Relaxed structures: I-42d CdSnAs2(110) on I-42d AgGaTe2(110)

1 cell of CdSnAs2(110) on 1 of AgGaTe2(110), with [1-11] along [1-11]; the film is strained by +3.2% and +0.7% in the plane and −1.1% along its normal. The learned potential PET-MAD placed the film on the substrate, for up to three pairs of terminations. DFT then relaxed up to 6 Å on each side of the interface, with the rest of the substrate held and the rest of the film rigid, and the same atoms of each slab alone.

The interface (10 Ag, 22 As, 11 Cd, 10 Ga, 11 Sn and 20 Te atoms), relaxed in r2SCAN+rVV10:
84
Lattice="7.5084 0 0 -2.1894 7.1821 0 0 0 57.6" pbc="T T F"
Te -1.161 6.201 6.511
Te 3.776 2.854 7.121
Ag 3.167 0.155 7.734
Ga 6.065 3.987 7.658
Ag -1.96 6.928 9.065
Te 0.125 2.63 9.232
Ga 2.579 3.597 9.324
Te 2.801 6.217 9.432
Ga 3.754 0 11.535
Te 3.825 2.63 11.456
Ag -1.095 3.591 11.535
Te -0.93 6.348 11.614
Te 2.824 6.348 13.69
Ga 0 0 13.769
Te 0.07 2.63 13.848
Ag 2.659 3.591 13.769
Te -1.024 6.221 15.925
Ag 3.754 0 16.004
Ga -1.095 3.591 16.004
Te 3.919 2.757 16.083
Ag 0 0 18.238
Te 0.165 2.757 18.159
Ga 2.659 3.591 18.238
Te 2.73 6.221 18.317
Te 3.825 2.63 20.393
Ga 3.754 0 20.472
Ag -1.095 3.591 20.472
Te -0.93 6.348 20.551
Te 2.827 6.335 22.608
Ga 7.507 0.003 22.698
Ag 2.686 3.561 22.741
Te 0.066 2.636 22.802
Ga 6.399 3.599 24.943
Te -1.043 6.234 24.857
Ag 1.573 7.151 24.925
Te 3.913 2.741 25.078
Te 0.185 2.772 27.09
Te 2.78 6.19 27.22
Ag -2.115 7.181 27.239
Ga 2.739 3.535 27.308
As 3.815 2.694 29.305
As -0.991 6.319 29.358
Sn 3.659 0.064 29.482
Cd 6.306 3.652 29.47
Sn 7.497 0.018 31.5
As 0.119 2.667 31.532
Cd 2.634 3.63 31.487
As 2.809 6.313 31.519
Sn 6.394 3.617 33.641
As -0.983 6.267 33.625
Cd 3.723 0.038 33.66
As 3.89 2.727 33.652
Cd 7.491 0.028 35.776
As 0.145 2.717 35.755
Sn 2.639 3.621 35.778
As 2.775 6.267 35.796
Sn 3.733 0.029 37.914
As 3.871 2.675 37.895
Cd 6.397 3.619 37.916
As -0.952 6.309 37.937
As 2.804 6.308 40.033
Sn 7.488 0.03 40.056
As 0.115 2.676 40.074
Cd 2.642 3.619 40.054
Cd 3.738 0.028 42.194
As 3.897 2.718 42.215
Sn 6.392 3.62 42.192
As -0.978 6.267 42.173
Cd 7.491 0.028 44.333
As 0.145 2.717 44.312
Sn 2.639 3.621 44.334
As 2.775 6.267 44.353
Cd 6.384 3.628 46.445
Sn 3.714 0.017 46.463
As 3.856 2.679 46.475
As -0.983 6.312 46.482
Sn 7.455 0.046 48.628
As 0.161 2.698 48.617
As 2.781 6.286 48.581
Cd 2.712 3.594 48.727
Cd 3.417 0.38 50.283
Sn 5.978 3.78 50.267
As -1.163 6.332 50.841
As 3.757 2.877 51.084

The strained slab of I-42d CdSnAs2(110) alone (22 As, 11 Cd and 11 Sn atoms), relaxed in r2SCAN+rVV10:
44
Lattice="7.5084 0 0 -2.1894 7.1821 0 0 0 35.84" pbc="T T F"
As 3.671 2.753 6.875
As -1.071 6.455 7.156
Cd 5.943 3.821 7.706
Sn 3.44 0.382 7.751
Cd 2.683 3.525 9.24
Sn 7.455 0.05 9.358
As 0.112 2.696 9.407
As 2.801 6.243 9.351
Cd 3.708 0.031 11.524
As 3.888 2.735 11.509
Sn 6.394 3.633 11.521
As -1.008 6.287 11.482
Cd 7.487 0.027 13.642
As 0.141 2.717 13.621
Sn 2.636 3.621 13.644
As 2.771 6.267 13.662
Sn 3.73 0.029 15.78
As 3.868 2.675 15.762
Cd 6.394 3.619 15.782
As -0.955 6.309 15.803
Sn 7.485 0.029 17.923
As 0.112 2.676 17.941
Cd 2.638 3.618 17.921
As 2.801 6.308 17.9
As -0.981 6.266 20.04
Cd 3.735 0.028 20.061
As 3.894 2.718 20.082
Sn 6.389 3.62 20.059
Cd 7.487 0.027 22.199
As 0.141 2.717 22.178
Sn 2.636 3.621 22.201
As 2.771 6.267 22.219
Sn 3.711 0.017 24.329
As 3.853 2.679 24.342
Cd 6.38 3.628 24.311
As -0.986 6.312 24.348
As 2.778 6.286 26.448
Sn 7.452 0.046 26.494
As 0.158 2.698 26.483
Cd 2.709 3.594 26.593
Cd 3.413 0.38 28.15
Sn 5.975 3.78 28.134
As -1.166 6.332 28.707
As 3.753 2.876 28.951
